Relaxed structures: Mg2Al2Se3Te2

In Mg2Al2Se3Te2, every Mg atom was replaced by Ca or Cd. Each began in the structure of Mg2Al2Se3Te2, and the atoms and the lattice relaxed within its symmetry.

Mg2Al2Se3Te2 (P-3m1), relaxed in vdW-DF (SIESTA):
{"group": "P-3m1", "cell": {"a": 4.15, "c": 17.094}, "sites": [["Al", "2d", "1/3", "2/3", 0.6881], ["Mg", "2d", "1/3", "2/3", 0.0946], ["Se", "1a", 0, 0, 0], ["Se", "2d", "1/3", "2/3", 0.8257], ["Te", "2d", "1/3", "2/3", 0.3868]]}

Ca2Al2Se3Te2 (P-3m1), relaxed in rev-vdW-DF2 (VASP):
{"group": "P-3m1", "cell": {"a": 4.197, "c": 17.117}, "sites": [["Al", "2d", "1/3", "2/3", 0.6735], ["Ca", "2d", "1/3", "2/3", 0.0999], ["Se", "1a", 0, 0, 0], ["Se", "2d", "1/3", "2/3", 0.8084], ["Te", "2d", "1/3", "2/3", 0.3975]]}

Ca2Al2Se3Te2 (P-3m1), relaxed in r2SCAN+D3(BJ) (VASP):
{"group": "P-3m1", "cell": {"a": 4.179, "c": 17.149}, "sites": [["Al", "2d", "1/3", "2/3", 0.675], ["Ca", "2d", "1/3", "2/3", 0.0999], ["Se", "1a", 0, 0, 0], ["Se", "2d", "1/3", "2/3", 0.8081], ["Te", "2d", "1/3", "2/3", 0.3943]]}

Ca2Al2Se3Te2 (P-3m1), relaxed in vdW-DF (SIESTA):
{"group": "P-3m1", "cell": {"a": 4.287, "c": 17.589}, "sites": [["Al", "2d", "1/3", "2/3", 0.6771], ["Ca", "2d", "1/3", "2/3", 0.0997], ["Se", "1a", 0, 0, 0], ["Se", "2d", "1/3", "2/3", 0.8103], ["Te", "2d", "1/3", "2/3", 0.3924]]}

Cd2Al2Se3Te2 (P-3m1), relaxed in rev-vdW-DF2 (VASP):
{"group": "P-3m1", "cell": {"a": 4.138, "c": 16.715}, "sites": [["Al", "2d", "1/3", "2/3", 0.6784], ["Cd", "2d", "1/3", "2/3", 0.0974], ["Se", "1a", 0, 0, 0], ["Se", "2d", "1/3", "2/3", 0.8175], ["Te", "2d", "1/3", "2/3", 0.3959]]}

Cd2Al2Se3Te2 (P-3m1), relaxed in r2SCAN+D3(BJ) (VASP):
{"group": "P-3m1", "cell": {"a": 4.107, "c": 16.708}, "sites": [["Al", "2d", "1/3", "2/3", 0.6804], ["Cd", "2d", "1/3", "2/3", 0.0968], ["Se", "1a", 0, 0, 0], ["Se", "2d", "1/3", "2/3", 0.8178], ["Te", "2d", "1/3", "2/3", 0.3926]]}

Cd2Al2Se3Te2 (P-3m1), relaxed in vdW-DF (SIESTA):
{"group": "P-3m1", "cell": {"a": 4.238, "c": 17.25}, "sites": [["Al", "2d", "1/3", "2/3", 0.6826], ["Cd", "2d", "1/3", "2/3", 0.0974], ["Se", "1a", 0, 0, 0], ["Se", "2d", "1/3", "2/3", 0.8194], ["Te", "2d", "1/3", "2/3", 0.3894]]}

Cd2Al2Se3Te2 (P-3m1), held on the lattice of Mg2Al2Se3Te2, relaxed in HSE06+D3 (VASP):
{"group": "P-3m1", "cell": {"a": 4.026, "c": 16.622}, "sites": [["Al", "2d", "1/3", "2/3", 0.6777], ["Cd", "2d", "1/3", "2/3", 0.098], ["Se", "1a", 0, 0, 0], ["Se", "2d", "1/3", "2/3", 0.8151], ["Te", "2d", "1/3", "2/3", 0.397]]}

Cd2Al2Se3Te2 (P-3m1), held on the lattice of Mg2Al2Se3Te2, relaxed in rev-vdW-DF2 (VASP):
{"group": "P-3m1", "cell": {"a": 4.057, "c": 16.551}, "sites": [["Al", "2d", "1/3", "2/3", 0.6748], ["Cd", "2d", "1/3", "2/3", 0.0984], ["Se", "1a", 0, 0, 0], ["Se", "2d", "1/3", "2/3", 0.8144], ["Te", "2d", "1/3", "2/3", 0.4016]]}

Cd2Al2Se3Te2 (P-3m1), held on the lattice of Mg2Al2Se3Te2, relaxed in r2SCAN+D3(BJ) (VASP):
{"group": "P-3m1", "cell": {"a": 4.026, "c": 16.534}, "sites": [["Al", "2d", "1/3", "2/3", 0.6763], ["Cd", "2d", "1/3", "2/3", 0.098], ["Se", "1a", 0, 0, 0], ["Se", "2d", "1/3", "2/3", 0.8143], ["Te", "2d", "1/3", "2/3", 0.3989]]}

Cd2Al2Se3Te2 (P-3m1), held on the lattice of Mg2Al2Se3Te2, relaxed in vdW-DF (SIESTA):
{"group": "P-3m1", "cell": {"a": 4.15, "c": 17.084}, "sites": [["Al", "2d", "1/3", "2/3", 0.6783], ["Cd", "2d", "1/3", "2/3", 0.0987], ["Se", "1a", 0, 0, 0], ["Se", "2d", "1/3", "2/3", 0.8157], ["Te", "2d", "1/3", "2/3", 0.3958]]}
